Ta2MoO6 (P42/mnm)

The starting structure is a guess, made by putting other elements into another crystal's structure, and relaxing or resizing it with learned potentials.

How was it computed?
The geometry is from r2SCAN (our DFT code, 500 eV cutoff) under symmetry constraints. Values from PBEsol (our DFT code) and the machine-learned potential PET-MAD-S 1.6 follow a separate relaxation.

Computing times, on virtual CPUs of a shared AMD EPYC server
Method | k-points | One run
r2SCAN (our DFT code) | 5×5×3 | 36 s on 1 CPU
r2SCAN (VASP) | 5×5×3 | not given
PBEsol (our DFT code) | 5×5×3 | 23 s on 1 CPU
SCAN+rVV10 (VASP) | 5×5×3 | not given
r2SCAN+rVV10 (our DFT code) | 5×5×3 | 32 s on 1 CPU
HSE06 (our DFT code) | 3×3×2 | 70 s on 1 CPU
HSE12s+SOC (our DFT code) | 3×3×2 | 1.9 min on 8 CPUs
HSE06 (VASP) | 3×3×2 | not given
PET-MAD-S 1.6 | n/a | under 1 s on 1 CPU
PBEsol+DMFT (w2dynamics) | 8×8×4 | not given
One run is the wall time to compute the 18-atom cell from scratch, at fixed geometry with those k-points, plus any analysis of its bands, orbitals and charges, which differs between methods. Semilocal runs correct the energies, forces and stresses of HSE06 (our DFT code), HSE12s+SOC (our DFT code) and HSE06 (VASP) for a coarse k-mesh, and a single run's time leaves them out. DMFT's k-points and times are for primitive cells, which can have fewer atoms, and one run covers its bands and all the iterations of its loop.

Where are the atoms?
{"space_group": "P42/mnm (No. 136)", "abc_angstrom": [4.942, 4.942, 8.534], "angles": [90, 90, 90], "sites": [["O", "4f", 0.3056, 0.3056, 0], ["O", "8j", 0.2827, 0.2827, 0.3331], ["Mo", "2a", 0, 0, 0], ["Ta", "4e", 0, 0, 0.3179]]}

What does the calculation predict?
Property | r2SCAN | PBEsol | PET-MAD-S 1.6
Formation energy (eV/atom) | −2.615 | −2.468 | n/a
Volume per atom (Å³) | 11.58 | 11.45 | 11.54
Bulk modulus (GPa) | n/a | 257 | 233
Shear modulus (GPa) | n/a | 113 | 112
Highest TO phonon at Γ (cm⁻¹) | n/a | 794 | 851

It has no band gap in r2SCAN. Dynamical mean-field theory (PBEsol+DMFT in w2dynamics; U = 3.7 eV and J = 0.53 eV on Mo d; a static U of 8 eV on O p) describes the paramagnet at 600 K. Such results depend on U and J, and a gap is typically 0.6 eV off. The paramagnet is an insulator, whose states are 69% Mo d just below the gap and 58% just above. It has a gap of about 0.7 eV and unscreened d moments of up to 1.7 μB.

What is known of its stability?
At 0 K, PBEsol finds no imaginary vibration at the zone centre.